Relaxed surfaces of HfZr3N4 (Pm-3m)

Miller indices refer to the conventional cell with roughly a = 4.6 Å. A slab's termination, or an adsorbate's site, needn't be the most stable one. Unless it was free, the lattice is the bulk crystal's, which may come from another functional.

A (100) slab (2 Hf, 8 N and 6 Zr atoms), relaxed in RPBE with the first 8 atoms held:
16
Lattice="4.6075 0 0 0 4.6075 0 0 0 21.9113" pbc="T T F"
N 0 0 6.227
N 2.304 2.304 6.176
Zr 2.304 0 6.364
Zr 0 2.304 6.364
Hf 0 0 8.554
N 2.304 0 8.554
N 0 2.304 8.554
Zr 2.304 2.304 8.554
Zr 2.304 0 10.838
Zr 0 2.304 10.838
N 0 0 10.885
N 2.304 2.304 10.883
Hf 0 0 13.033
Zr 2.304 2.304 13.052
N 2.304 0 13.222
N 0 2.304 13.222

A (100) slab with H added as an adsorbate (1 H, 4 Hf, 16 N and 12 Zr atoms), relaxed in RPBE with the first 16 atoms held:
33
Lattice="4.6075 4.6075 0 -4.6075 4.6075 0 0 0 21.9113" pbc="T T F"
N 0 0 6.227
N -2.304 2.304 6.176
N 2.304 2.304 6.176
N 0 4.608 6.227
Zr 0 2.304 6.364
Zr -2.304 4.608 6.364
Zr 2.304 4.608 6.364
Zr 0 6.911 6.364
Hf 0 0 8.554
Zr -2.304 2.304 8.554
N 0 2.304 8.554
Zr 2.304 2.304 8.554
N -2.304 4.608 8.554
Hf 0 4.608 8.554
N 2.304 4.608 8.554
N 0 6.911 8.554
Zr 0 2.266 10.845
Zr -2.342 4.607 10.845
Zr 2.342 4.607 10.845
Zr 0 6.949 10.845
N 0 0 10.872
N -2.304 2.304 10.897
N 2.304 2.304 10.897
N 0 4.608 10.907
Hf 0 4.607 13.029
Zr -2.304 2.303 13.077
Zr 2.304 2.304 13.077
N 0 2.323 13.182
N -2.284 4.608 13.182
N 2.285 4.608 13.182
N 0 6.892 13.182
Hf 0 0 13.28
H 0.001 0.001 15.183

A (100) slab with H added as an adsorbate (1 H, 4 Hf, 16 N and 12 Zr atoms), relaxed in RPBE with the first 16 atoms held:
33
Lattice="4.6075 4.6075 0 -4.6075 4.6075 0 0 0 21.9113" pbc="T T F"
N 0 2.304 6.183
N -2.304 4.608 6.183
N 2.304 4.608 6.183
N 0 6.911 6.183
Hf 0 0 6.385
Zr -2.304 2.304 6.364
Zr 2.304 2.304 6.364
Hf 0 4.608 6.385
N 0 0 8.554
N -2.304 2.304 8.554
Zr 0 2.304 8.554
N 2.304 2.304 8.554
Zr -2.304 4.608 8.554
N 0 4.608 8.554
Zr 2.304 4.608 8.554
Zr 0 6.911 8.554
Hf 0 0.033 10.833
Zr -2.274 2.304 10.844
Zr 2.274 2.304 10.844
Hf 0 4.574 10.833
N 0 2.304 10.883
N -2.304 4.608 10.896
N 2.304 4.608 10.896
N 0 6.911 10.905
Zr 0 6.911 13.048
Zr -2.304 4.608 13.076
N 0 4.616 13.136
Zr 2.304 4.608 13.076
N 0 9.207 13.135
N -2.289 6.911 13.183
N 2.289 6.911 13.183
Zr 0 2.304 13.296
H 0 2.298 15.234
